Relaxed surfaces of Mg2ZnSSe2 (P21)

Miller indices refer to the conventional cell with roughly a = 7.1 Å, b = 6.5 Å, c = 7.1 Å, beta = 120.0°. A slab's termination, or an adsorbate's site, needn't be the most stable one. Unless it was free, the lattice is the bulk crystal's, which may come from another functional.

A (10-1) slab (8 Mg, 4 S, 8 Se and 4 Zn atoms), relaxed in r2SCAN+rVV10:
24
Lattice="6.6077 0 0 0 7.054 0 0 0 24.5753" pbc="T T F"
Se 5.726 1.336 7.02
Se 2.563 5.836 7.068
Zn 3.531 0.834 7.733
Mg 0.17 6.225 7.673
Mg 0.014 2.42 9.13
S 2.488 2.295 9.193
Mg 3.334 4.611 9.154
S 5.799 4.725 9.317
Se 5.784 1.097 11.197
Mg 3.208 1.175 11.257
Se 2.393 5.789 11.273
Zn 6.537 5.805 11.273
Mg 6.512 2.313 13.318
Zn 3.233 4.737 13.302
Se 5.697 4.753 13.302
Se 2.48 2.391 13.378
S 2.495 5.817 15.259
Mg 3.318 1.068 15.445
S 5.792 1.193 15.382
Mg 0.03 5.93 15.421
Zn 0.228 2.654 16.843
Mg 3.474 4.317 16.902
Se 5.866 4.706 17.507
Se 2.422 2.152 17.555

A (001) slab (8 Mg, 4 S, 8 Se and 4 Zn atoms), relaxed in r2SCAN+rVV10 with the first 8 atoms held:
24
Lattice="6.6077 0 0 0 7.0565 0 0 0 24.6112" pbc="T T F"
Mg 0.092 2.324 11.24
S 2.541 2.327 11.324
Mg 3.273 4.661 11.307
Se 5.838 4.735 11.364
Zn 3.289 1.226 13.247
Se 5.742 1.141 13.299
Se 2.438 5.989 13.334
Zn 6.593 5.904 13.385
Se 2.48 2.317 7.104
Se 5.799 4.739 7.06
Zn 0.247 2.743 7.746
Zn 3.559 4.33 7.666
Mg 3.369 1.256 9.246
S 5.844 1.264 9.207
Se 2.523 5.884 9.192
Mg 6.544 5.955 9.173
Se 2.516 2.385 15.267
S 5.832 4.82 15.316
Mg 6.538 2.463 15.394
Mg 3.364 4.799 15.436
Mg 0.317 6.254 16.943
Mg 3.553 0.876 17.029
S 2.581 5.826 17.46
Se 5.914 1.378 17.601

A (100) slab (8 Mg, 4 S, 8 Se and 4 Zn atoms), relaxed in r2SCAN+rVV10:
24
Lattice="6.6077 0 0 0 7.0173 0 0 0 24.6639" pbc="T T F"
Se 5.728 5.68 7.011
S 2.559 1.204 7.125
Mg 0.27 0.798 7.562
Zn 3.559 6.296 7.677
Mg 3.217 2.339 9.144
Mg 6.489 4.719 9.239
Se 2.472 4.792 9.244
Se 5.789 2.254 9.333
Se 2.394 1.224 11.342
S 5.793 5.888 11.301
Zn 6.543 1.094 11.372
Mg 3.338 5.855 11.422
Mg 0.034 4.674 13.242
Se 5.697 2.287 13.322
Zn 3.239 2.418 13.292
S 2.489 4.641 13.363
Se 2.485 1.257 15.331
Se 5.776 5.736 15.42
Mg 3.185 5.81 15.425
Mg 6.521 1.172 15.52
Zn 0.255 4.233 16.987
Mg 3.574 2.713 17.101
S 5.863 2.307 17.538
Se 2.424 4.848 17.653

A (131) slab (48 Mg, 24 S, 48 Se and 24 Zn atoms), relaxed in r2SCAN+rVV10 with the first 54 atoms held:
144
Lattice="13.8517 0 0 -3.2639 21.9353 0 0 0 25.5357" pbc="T T F"
Zn 6.973 1.159 10.896
Mg 8.652 4.729 10.903
Zn -1.585 12.127 10.896
Mg 0.094 15.697 10.903
Se -0.422 4.669 11.11
Mg 10.451 8.469 11.051
Se 4.872 15.636 11.11
Mg 1.893 19.436 11.051
S 11.73 1.109 11.221
Mg 3.52 9.655 11.232
S 3.172 12.077 11.221
Mg 8.813 20.622 11.232
Zn -0.08 2.25 11.264
Mg 1.838 5.859 11.291
Se 1.305 8.365 11.256
Zn 5.213 13.218 11.264
Mg 7.132 16.827 11.291
Se 6.599 19.333 11.256
Se 4.831 2.196 11.494
Se 6.466 5.937 11.475
S 8.264 9.449 11.54
Se 10.125 13.164 11.494
Se -2.092 16.905 11.475
S -0.294 20.417 11.54
Mg 3.321 0.566 12.771
Zn 6.936 7.964 12.765
Mg 8.615 11.534 12.771
Zn -1.622 18.932 12.765
Mg 5.12 4.306 12.919
Mg 10.414 15.273 12.919
Se 8.098 0.506 12.978
Se -0.46 11.473 12.978
Se 9.826 4.202 13.124
Mg 12.04 5.492 13.1
S 11.693 7.913 13.089
Zn -0.118 9.055 13.133
Se 1.268 15.17 13.124
Mg 3.482 16.459 13.1
S 3.135 18.881 13.089
Zn 5.176 20.022 13.133
Mg 10.358 1.696 13.16
Mg 1.8 12.664 13.16
Se 1.135 1.774 13.344
Se 6.429 12.742 13.344
S 2.933 5.286 13.408
Se 4.794 9.001 13.362
S 8.226 16.254 13.408
Se 10.088 19.969 13.362
Zn 1.605 3.801 14.633
Mg 3.284 7.371 14.639
Zn 6.899 14.768 14.633
Mg 8.578 18.339 14.639
Mg 13.64 0.143 14.787
Mg 5.083 11.11 14.787
Se 10.12 12.928 7.207
Se 4.894 2.013 7.279
Se 6.449 5.752 7.338
Se -2.109 16.716 7.294
S 8.486 9.536 7.459
S -0.103 20.491 7.483
Se 12.056 3.402 7.627
Se 6.728 21.579 7.603
Se 1.795 10.713 7.735
S -0.113 6.7 7.793
Se 3.554 14.123 7.77
Mg -1.776 14.299 7.833
S 5.126 17.52 7.817
Mg 8.343 7.235 7.914
Mg -0.184 18.175 7.908
Mg 6.837 3.381 7.99
Zn 10.308 10.72 8.043
Zn 8.683 20.613 8.046
Zn 1.684 21.732 8.041
Mg 4.197 11.333 8.278
Zn 11.886 5.622 8.405
Mg 0.536 4.427 8.536
Mg 5.963 15.31 8.515
Mg 0.422 8.83 8.831
Zn 3.471 16.324 8.805
Mg 5.456 19.643 8.898
Mg 10.677 1.813 9.025
Mg 1.817 12.775 9.147
Zn 5.088 6.406 9.239
Se 4.95 8.94 9.243
Se 6.512 12.576 9.248
Se 1.257 1.726 9.296
Mg 3.566 2.816 9.306
S 3.073 5.182 9.331
Mg 8.906 13.667 9.308
S 8.349 16.044 9.328
Zn 10.47 17.081 9.315
Se 10.302 19.681 9.338
Mg 7.209 10.064 9.421
Mg -1.385 21.204 9.382
Se 10.009 6.42 9.633
Se 11.949 10.034 9.629
Se 1.485 17.361 9.622
Se 3.33 21.013 9.643
S 8.375 2.626 9.705
S -0.352 13.687 9.669
Se -0.583 18.173 14.795
Mg 6.752 1.473 14.915
Se 8.139 7.334 14.86
S 11.626 14.69 14.925
S 6.302 3.822 14.958
Zn 8.339 4.923 15.016
Mg 10.326 8.715 15.001
Se 9.788 11.148 14.969
Mg 1.636 19.254 15.024
Se 4.591 -0.001 15.109
Se 1.192 8.678 15.172
Mg -1.738 12.288 15.173
Zn -0.129 15.715 15.231
Se 4.71 15.767 15.236
S 11.408 1.133 15.289
Se -0.598 4.892 15.313
S 2.89 12.13 15.273
Se 6.353 19.556 15.256
Mg 11.254 3.464 15.846
Zn 6.353 21.815 15.986
Mg -0.592 7.303 16.147
Zn 1.093 10.99 16.115
Mg 2.679 14.415 16.084
Mg 6.208 8.336 16.178
Zn 2.618 0.921 16.263
Mg 4.496 4.607 16.346
Zn 7.951 11.917 16.298
Mg 4.595 18.019 16.264
Mg -2.305 19.2 16.298
Mg 9.913 15.478 16.409
Se 2.509 3.193 16.836
S 6.227 10.596 16.836
Se 7.804 14.206 16.84
S -2.33 21.527 16.831
Se 9.554 17.889 16.945
Se 4.296 6.964 16.956
Mg 2.983 21.195 17.114
Se 7.949 1.016 17.175
Se 9.314 4.276 17.22
Zn 10.269 6.319 17.196
S 11.319 8.173 17.193
S 2.656 18.927 17.202
Se -0.786 11.412 17.279
Se 0.923 15.523 17.284

A (23-1) slab (48 Mg, 24 S, 48 Se and 24 Zn atoms), relaxed in r2SCAN+rVV10 with the first 54 atoms held:
144
Lattice="13.8556 0 0 3.2707 21.927 0 0 0 25.6008" pbc="T T F"
Mg 7.075 1.239 10.927
Zn 3.654 8.501 10.897
Mg 15.638 12.202 10.927
Zn 12.217 19.465 10.897
Mg 5.448 4.991 10.967
Mg 14.011 15.954 10.967
Zn 0.168 0.173 11.222
S 11.983 1.317 11.178
Se 10.069 4.919 11.154
Mg 10.588 7.429 11.166
Se 8.369 8.71 11.196
Zn 8.731 11.137 11.222
S 6.691 12.28 11.178
Se 4.776 15.883 11.154
Mg 5.296 18.392 11.166
Se 3.076 19.674 11.196
Mg 12.331 3.733 11.333
Mg 7.039 14.697 11.333
Se 1.465 7.525 11.39
Se 10.028 18.489 11.39
S 4.941 0.212 11.542
Se 3.257 3.779 11.513
S 13.504 11.175 11.542
Se 11.82 14.742 11.513
Zn 3.614 1.699 12.765
Mg 1.742 5.401 12.795
Mg 13.971 9.152 12.836
Zn 12.178 12.663 12.765
Mg 10.306 16.364 12.795
Mg 8.679 20.116 12.836
Mg 10.548 0.627 13.035
S 6.651 5.478 13.046
Se 4.737 9.081 13.023
Mg 5.256 11.59 13.035
S 15.214 16.442 13.046
Se 13.3 20.044 13.023
Se 8.329 1.908 13.064
Zn 8.691 4.335 13.091
Se 3.036 12.872 13.064
Zn 3.398 15.298 13.091
Mg 6.999 7.895 13.202
Mg 15.562 18.858 13.202
Se 1.425 0.723 13.258
Se 9.988 11.687 13.258
S 13.464 4.373 13.41
Se 11.781 7.941 13.381
S 8.172 15.337 13.41
Se 6.488 18.904 13.381
Zn 12.138 5.861 14.634
Zn 6.845 16.825 14.634
Mg 13.932 2.35 14.704
Mg 10.266 9.562 14.663
Mg 8.639 13.314 14.704
Mg 4.973 20.526 14.663
Se 5.093 0.264 7.339
Se 1.732 7.624 7.333
Se 5.623 9.792 7.345
Se 10.185 18.45 7.298
S 3.484 3.974 7.404
S 12.024 14.739 7.477
Se 15.192 21.065 7.545
Se 14.199 11.099 7.572
Se 8.734 6.509 7.731
Se 3.576 17.358 7.704
S 10.436 3.188 7.821
Mg 2.861 9.876 7.758
S 5.168 14.008 7.824
Mg 3.737 6.318 7.902
Mg 10.393 20.841 7.878
Zn 5.064 2.529 7.989
Zn 13.694 13.326 7.972
Mg 12.093 17.025 8.044
Zn 3.324 21.897 8.087
Mg 11.122 5.584 8.418
Mg 5.898 16.272 8.445
Zn 8.605 4.3 8.492
Zn 3.344 15.112 8.471
Mg 7.07 8.204 8.787
Mg 10.793 1.108 8.938
Mg 5.602 11.849 8.866
Mg 15.829 18.874 8.912
Mg 1.973 3.477 9.185
Zn 14.205 7.035 9.209
Mg 12.386 10.379 9.247
Mg 10.491 14.001 9.199
Zn 8.848 17.905 9.246
Se 13.599 4.604 9.292
S 12.046 7.89 9.279
Se 10.082 11.538 9.26
Se 8.356 15.532 9.305
S 6.738 18.895 9.307
Se 1.7 0.834 9.396
Mg 7.143 21.27 9.353
Se 6.711 3.303 9.578
Se 15.285 14.313 9.604
S 13.605 18.006 9.704
Se 11.96 21.614 9.715
S 5.063 7.017 9.804
Se 3.516 10.73 10.066
Mg 13.646 15.765 14.816
Se 4.546 2.264 14.915
Mg 5.237 4.683 14.861
Zn 3.346 8.688 14.943
Zn 12.029 19.303 14.935
Mg 6.75 1.137 14.951
S 15.059 9.525 14.96
Mg 15.365 11.897 14.959
Se 13.237 13.26 14.98
Se 11.451 16.993 14.96
Se 3.04 6.117 15.069
S 9.903 20.564 15.082
Se 9.927 4.868 15.17
Se 4.612 15.847 15.199
Se 11.685 1.143 15.302
S 8.062 8.522 15.334
Se 6.426 12.104 15.283
S 16.637 19.523 15.296
Mg 4.302 13.379 15.605
Mg 9.607 2.478 15.808
Zn 6.292 9.819 15.938
Mg 7.819 19.596 16.024
Zn 14.859 20.801 15.969
Mg 8.11 6.274 16.131
Mg 13.124 8.654 16.104
Mg 2.765 17.262 16.064
Zn 11.37 12.366 16.234
Zn 2.788 1.402 16.31
Mg 1.075 5.033 16.283
Mg 9.663 15.99 16.397
S 1.094 2.749 16.845
S 9.676 13.694 16.849
Se 12.94 6.313 16.913
Se 11.303 10.126 16.935
Se 7.642 17.304 16.913
Se 6.033 21.073 16.93
Mg 11.39 21.327 17.048
S 7.801 1.673 17.075
Mg 4.616 6.869 17.063
Se 4.339 9.289 17.144
S 2.66 12.453 17.071
Zn 15.397 14.271 17.102
Se 13.163 19.657 17.125
Se 6.252 5.081 17.214
Se 14.598 16.376 17.209

A (13-2) slab (48 Mg, 24 S, 48 Se and 24 Zn atoms), relaxed in r2SCAN+rVV10 with the first 56 atoms held:
144
Lattice="13.8517 0 0 3.0403 21.9674 0 0 0 25.6357" pbc="T T F"
Mg 13.616 6.761 10.891
Mg 8.21 17.744 10.891
Zn 1.496 3.036 10.967
Mg 11.897 10.332 11.014
Zn 9.942 14.02 10.967
Mg 6.491 21.316 11.014
Se 2.674 10.493 11.132
Se 11.12 21.477 11.132
Zn 8.549 1.91 11.207
Se 6.407 3.107 11.191
Zn 3.143 12.894 11.207
Se 14.853 14.091 11.191
Mg 6.696 5.649 11.341
S 4.509 6.741 11.261
Mg 4.86 9.163 11.256
Mg 15.142 16.632 11.341
S 12.955 17.725 11.261
Mg 13.306 20.146 11.256
S 13.306 2.033 11.512
Se 9.637 9.216 11.465
S 7.901 13.017 11.512
Se 4.231 20.2 11.465
Se 11.402 5.664 11.57
Se 5.996 16.648 11.57
Zn 9.979 7.215 12.832
Mg 8.248 10.939 12.756
Zn 4.573 18.198 12.832
Mg 16.694 21.923 12.756
Mg 11.934 3.527 12.879
Mg 6.529 14.511 12.879
Se 2.711 3.688 12.998
Se 11.157 14.672 12.998
Mg 4.897 2.357 13.122
Zn 3.181 6.089 13.072
Se 1.039 7.285 13.057
S 12.992 10.92 13.126
Mg 13.343 13.341 13.122
Zn 11.627 17.073 13.072
Se 9.485 18.269 13.057
S 7.586 21.903 13.126
Mg 15.179 9.827 13.206
Mg 9.773 20.811 13.206
Se 9.674 2.411 13.331
Se 4.269 13.394 13.331
S 7.938 6.211 13.377
Se 6.033 9.842 13.436
S 2.532 17.195 13.377
Se 14.479 20.826 13.436
Mg 8.285 4.134 14.622
Mg 2.879 15.117 14.622
Zn 10.016 0.409 14.698
Mg 6.566 7.705 14.745
Zn 4.61 11.393 14.698
Mg 15.012 18.689 14.745
Se 11.194 7.866 14.863
Se 5.788 18.85 14.863
Se 13.367 2.137 7.317
Se 11.633 5.654 7.33
Se 8.01 13.135 7.32
Se 6.211 16.564 7.373
S 9.815 9.517 7.463
S 4.279 20.344 7.479
Se 6.703 0.825 7.637
Se 15.034 11.8 7.627
S 12.919 15.464 7.588
S 4.672 4.608 7.731
Se 3.031 8.536 7.807
Se 11.427 19.444 7.791
Mg 10.058 11.877 7.905
Mg 1.386 0.647 8.004
Zn 13.493 4.363 8.006
Mg 11.58 8.054 7.988
Zn 6.525 5.537 8.139
Zn 8.116 15.368 8.081
Mg 6.052 18.923 8.083
Mg 3.508 11.12 8.476
Zn 9.523 20.587 8.505
Mg 12.08 21.843 8.501
Zn 14.957 9.669 8.591
Mg 13.743 13.701 8.787
Mg 5.292 2.466 8.881
Mg 12.053 17.173 8.852
Mg 3.409 6.366 8.985
Zn 8.447 9.035 9.196
Mg 4.635 15.849 9.24
Zn 2.912 19.582 9.169
Mg 10.268 4.785 9.27
Se 6.252 9.953 9.313
Se 2.537 17.241 9.255
Se 14.682 20.974 9.32
Mg 12.074 1.466 9.406
S 9.832 2.41 9.365
Se 8.209 6.424 9.368
Mg 6.718 12.459 9.384
S 4.454 13.355 9.368
Se 1.225 5.092 9.673
S 13.154 8.759 9.683
Se 9.691 16.094 9.729
S 7.724 19.763 9.66
Se 3.004 1.536 9.759
Se 11.508 12.518 9.855
Mg 1.384 2.782 14.943
Mg 13.294 6.554 14.933
Mg 7.843 17.372 14.878
Zn 6.188 21.265 14.899
Se 0.974 0.355 14.962
Zn 11.779 10.2 14.961
Mg 9.671 14.114 14.963
S 7.461 15.007 15.043
Se 9.549 11.486 15.065
S 13.083 4.073 15.173
Se 4.293 6.56 15.247
Se 12.768 17.525 15.241
Se 6.041 3.057 15.339
S 2.529 10.302 15.277
S 10.939 21.283 15.303
Se 14.48 13.987 15.373
Mg 10.728 18.888 15.646
Mg 2.319 7.983 15.847
Zn 4.116 4.315 15.998
Zn 12.572 15.277 15.983
Mg 6.101 0.679 16.074
Mg 7.4 10.495 16.097
Zn 11.138 3.2 16.203
Mg 14.621 11.637 16.181
Zn 5.69 14.186 16.248
Mg 15.842 21.429 16.155
Mg 3.94 17.92 16.304
Mg 9.432 7.004 16.409
Se 10.952 0.968 16.897
Se 9.38 4.579 16.911
S 7.517 8.271 16.866
Se 5.543 11.923 16.907
Se 3.9 15.53 16.947
S 15.924 19.206 16.895
S 2.493 3.257 17.081
Mg 11.09 12.316 17.063
S 10.768 14.615 17.102
Zn 7.874 19.748 17.149
Mg 0.778 4.817 17.155
Se 14.275 7.201 17.238
Se 12.695 10.501 17.242
Se 9.033 17.825 17.176
Se 7.056 21.852 17.193

A (010) slab (16 Mg, 8 S, 16 Se and 8 Zn atoms), relaxed in r2SCAN+rVV10 with the first 14 atoms held:
48
Lattice="7.054 0 0 -0.0782 12.1782 0 0 0 27.5354" pbc="T T F"
Se 4.728 4.006 12.81
Se 1.162 10.095 12.81
S 4.709 0.061 12.913
Se 1.093 1.996 12.907
S 1.143 6.15 12.913
Se 4.581 8.085 12.907
Mg 2.309 4.128 13.645
Mg 5.796 10.217 13.645
Zn 5.812 1.983 13.661
Zn 2.246 8.073 13.661
Mg 5.906 6.068 13.768
Mg 2.34 12.157 13.768
Se 5.814 2.083 16.114
Se 2.248 8.172 16.114
Mg 3.485 10.272 8.581
Se 5.892 2.089 9.332
Se 2.263 8.238 9.35
Se 2.49 4.09 9.536
S 5.897 6.04 9.605
Se 5.771 10.193 9.595
S 2.308 12.069 9.605
Zn 4.816 4.093 10.11
Mg 1.187 2.066 10.19
Mg 1.101 5.999 10.298
Mg 4.697 7.915 10.311
Zn 1.107 10.18 10.342
Mg 4.729 0.245 10.469
S 2.259 12.039 16.181
Se 5.924 10.247 16.342
Se 2.377 3.941 16.361
S 5.801 6.025 16.426
Mg 1.148 6.079 16.872
Mg 4.637 8.145 16.878
Mg 1.114 1.739 17.032
Zn 4.734 3.987 17.033
Mg 4.537 0.1 17.096
Zn 1.253 10.202 17.121
Mg 5.879 6.067 19.087
Mg 2.258 3.934 19.159
Mg 5.881 10.326 19.246
S 1.197 6.096 19.388
Zn 2.182 8.133 19.415
S 4.588 0.06 19.502
Zn 5.964 1.796 19.519
Se 4.584 8.136 19.537
Se 1.228 1.739 19.592
Se 4.747 3.919 19.571
Se 1.309 10.267 19.557

A (101) slab (12 Mg, 6 S, 12 Se and 6 Zn atoms), relaxed in r2SCAN+rVV10:
36
Lattice="6.6077 0 0 0 12.1785 0 0 0 22.6889" pbc="T T F"
Se 2.611 4.092 6.951
Se 2.457 8.155 7.067
S 2.594 12.115 7.113
Mg 0.295 4.139 7.736
Mg 0.338 12.093 7.684
Zn 0.289 8.077 7.881
Mg 3.198 1.989 8.231
Zn 3.135 10.174 8.203
Mg 3.298 6.103 8.337
Se 5.653 10.06 8.403
Se 5.784 2.003 8.499
S 5.799 6.153 8.486
Se 2.424 10.184 10.612
Se 2.376 2.11 10.723
S 2.46 6.027 10.699
Mg 0.002 6.077 10.822
Zn 6.529 1.99 10.876
Mg 6.471 10.217 10.861
Zn 3.226 4.122 11.813
Mg 3.167 8.074 11.828
Mg 3.305 0.035 11.867
S 5.764 0.085 11.99
Se 5.679 4.001 11.966
Se 5.728 8.106 12.077
Se 2.48 4.109 14.19
S 2.496 12.137 14.202
Se 2.349 8.231 14.285
Mg 6.601 0.009 14.352
Mg 6.502 4.123 14.458
Zn 6.439 8.116 14.486
Zn 3.593 10.214 14.808
Mg 3.599 1.973 14.953
Mg 3.641 6.197 15.005
S 5.898 6.176 15.576
Se 5.761 10.135 15.622
Se 5.915 2.02 15.738

A (20-1) slab (12 Mg, 6 S, 12 Se and 6 Zn atoms), relaxed in r2SCAN+rVV10:
36
Lattice="6.6077 0 0 0 12.1741 0 0 0 22.6963" pbc="T T F"
Se 5.92 1.955 7.002
Se 5.777 6.089 6.953
S 5.876 10.154 7.168
Mg 3.559 1.996 7.652
Zn 3.648 6.153 7.849
Mg 3.635 10.08 7.808
Mg 0.008 8.119 8.23
Zn 6.438 12.109 8.221
Mg 6.476 4.064 8.327
S 2.496 8.045 8.444
Se 2.48 4.135 8.458
Se 2.344 12.134 8.501
Se 5.651 0.012 10.607
S 5.772 4.069 10.732
Se 5.752 7.996 10.702
Zn 3.201 0.048 10.832
Mg 3.176 8.054 10.825
Mg 3.322 3.98 10.903
Mg 0.018 2.043 11.793
Zn 6.505 5.975 11.865
Mg 6.48 10.143 11.871
S 2.468 1.954 11.964
Se 2.448 10.202 11.994
Se 2.347 6.011 12.09
Se 5.784 1.888 14.239
Se 5.648 6.063 14.195
S 5.8 10.153 14.252
Mg 3.172 1.959 14.37
Zn 3.135 6.088 14.475
Mg 3.312 10.078 14.466
Zn 0.344 12.044 14.848
Mg 0.331 8.117 14.888
Mg 0.255 4.027 15.045
S 2.572 8.043 15.528
Se 2.617 4.069 15.694
Se 2.474 12.108 15.743

A (10-2) slab (12 Mg, 6 S, 12 Se and 6 Zn atoms), relaxed in r2SCAN+rVV10:
36
Lattice="6.6077 0 0 0 12.2419 0 0 0 22.6399" pbc="T T F"
Se 2.487 4.004 7.014
Se 2.612 0.042 7.062
S 2.575 8.182 7.08
Zn 0.309 4.049 7.785
Mg 0.36 8.217 7.784
Mg 0.267 12.239 7.786
Mg 3.183 6.149 8.202
Mg 3.316 10.148 8.246
Zn 3.132 2.053 8.297
Se 5.667 2.117 8.435
Se 5.775 6.075 8.39
S 5.793 10.197 8.5
S 2.435 2.061 10.594
Se 2.45 6.159 10.719
Se 2.365 10.13 10.69
Mg 6.598 2.118 10.849
Zn 6.51 10.189 10.766
Mg 6.488 6.063 10.882
Mg 3.184 0.057 11.758
Mg 3.295 4.002 11.791
Zn 3.206 8.173 11.874
Se 5.754 12.203 11.921
S 5.739 4.058 12.046
Se 5.669 8.231 11.95
S 2.49 8.164 14.14
Se 2.363 4.003 14.204
Se 2.471 0.045 14.25
Zn 6.436 4.066 14.343
Mg 0.012 8.214 14.394
Mg 6.487 12.213 14.438
Zn 3.613 2.07 14.855
Mg 3.571 6.123 14.854
Mg 3.664 10.144 14.856
Se 5.791 2.116 15.625
Se 5.915 6.077 15.578
S 5.878 10.18 15.56

A (13-2) slab (48 Mg, 24 S, 48 Se and 24 Zn atoms), relaxed in r2SCAN+rVV10 with the first 56 atoms held:
144
Lattice="13.8517 0 0 3.0403 21.9674 0 0 0 25.6178" pbc="T T F"
Mg 12.027 8.276 10.766
Mg 6.621 19.259 10.766
Se 6.522 0.859 10.891
S 4.786 4.66 10.937
Se 14.968 11.843 10.891
S 13.232 15.644 10.937
Se 2.881 8.291 10.996
Se 11.327 19.275 10.996
Mg 5.133 2.582 12.182
Mg 13.579 13.566 12.182
Mg 3.414 6.154 12.305
Zn 1.458 9.842 12.258
Mg 11.86 17.138 12.305
Zn 9.904 20.825 12.258
Se 8.042 6.315 12.423
Se 2.636 17.299 12.423
Mg 10.228 4.984 12.547
Zn 8.512 8.716 12.498
Se 6.37 9.912 12.482
Mg 4.823 15.968 12.547
Zn 3.106 19.7 12.498
Se 14.816 20.896 12.482
Mg 12.064 1.47 12.632
S 9.877 2.563 12.552
Mg 6.659 12.454 12.632
S 4.471 13.547 12.552
Se 1.154 5.038 12.756
S 13.269 8.838 12.803
Se 9.6 16.021 12.756
S 7.863 19.822 12.803
Se 2.918 1.486 12.861
Se 11.364 12.469 12.861
Mg 13.616 6.761 14.048
Mg 8.21 17.744 14.048
Zn 1.496 3.036 14.123
Zn 9.942 14.02 14.123
Mg 11.897 10.332 14.171
Mg 6.491 21.316 14.171
Se 6.407 3.107 14.348
Se 2.674 10.493 14.289
Se 14.853 14.091 14.348
Se 11.12 21.477 14.289
Zn 8.549 1.91 14.363
S 4.509 6.741 14.417
Mg 4.86 9.163 14.413
Zn 3.143 12.894 14.363
S 12.955 17.725 14.417
Mg 13.306 20.146 14.413
Mg 6.696 5.649 14.497
Mg 15.142 16.632 14.497
Se 9.637 9.216 14.622
Se 4.231 20.2 14.622
S 13.306 2.033 14.668
Se 11.402 5.664 14.727
S 7.901 13.017 14.668
Se 5.996 16.648 14.727
Se 12.073 3.559 7.341
S 4.827 18.336 7.305
Se 8.387 10.94 7.423
Se 11.88 12.628 8.311
S 1.513 5.28 8.512
Se 3.14 1.511 8.584
Se 13.189 8.88 8.58
Mg 4.779 16.462 8.624
Se 7.847 19.868 8.612
Mg 10.393 4.767 8.72
S 9.767 16.135 8.72
Mg 3.326 19.335 8.72
Zn 11.759 1.751 8.819
Mg 8.282 8.905 8.825
Se 6.25 7.533 8.894
Zn 6.792 11.9 8.851
Se 14.787 18.621 8.909
S 10.029 0.406 9.047
Se 8.065 4.041 9.011
Se 2.773 15.035 9.031
S 4.652 11.403 9.054
Zn 4.935 0.141 9.217
Mg 3.287 3.918 9.22
Zn 13.448 4.31 9.224
Mg 1.321 7.516 9.182
Zn 13.439 11.138 9.2
Mg 11.745 14.925 9.203
Mg 9.785 18.446 9.164
Mg 9.852 11.601 9.423
Mg 5.088 9.357 10.23
Zn 15.325 16.671 10.222
Mg 13.604 20.365 10.232
Mg 8.758 1.993 10.313
Zn 6.88 5.702 10.298
Mg 3.415 13 10.337
Zn 8.511 15.504 10.524
Mg 1.749 0.816 10.59
Se 13.436 2.15 10.587
Se 11.786 5.714 10.641
Se 8.067 13.111 10.61
S 9.827 9.364 10.676
Se 6.372 16.701 10.689
S 4.419 20.371 10.731
Zn 2.418 5.797 15.049
Mg 12.666 13.048 15.211
Mg 8.068 10.789 15.943
Mg 9.337 20.561 15.877
Mg 16.712 21.913 15.932
Mg 11.86 3.502 15.999
Mg 6.298 14.405 16.02
Zn 4.678 18.255 16.037
Zn 10.077 7.328 16.06
Se 2.562 3.682 16.197
Se 14.859 7.322 16.239
Se 11.001 14.585 16.228
S 4.538 0.134 16.324
S 12.889 10.923 16.295
Zn 11.938 16.787 16.3
Se 9.646 18.151 16.294
Mg 4.855 2.692 16.367
S 7.973 6.358 16.408
S 2.673 17.148 16.427
Mg 15.144 9.912 16.47
Zn 9.505 0.133 16.577
Se 9.492 2.457 16.628
Se 3.983 13.415 16.616
Se 14.403 20.696 16.726
Se 5.834 9.56 16.761
Mg 15.688 14.921 17.039
Mg 5.73 6.934 17.176
Mg 7.743 4.212 17.35
Zn 3.996 11.051 17.419
Mg 7.507 17.218 17.373
Mg 12.892 6.323 17.464
Zn 11.124 10.099 17.509
Mg 14.702 18.242 17.458
Zn 5.83 21.127 17.509
Mg 9.135 13.627 17.604
Mg 0.795 2.791 17.723
S 7.316 15.005 18.12
Se 13.5 16.219 18.131
Se 5.754 18.856 18.128
Se 0.879 0.354 18.214
S 12.731 4.055 18.153
Se 5.459 4.457 18.199
Se 11.05 7.822 18.207
Se 9.183 11.236 18.203
S 2.236 10.489 18.521
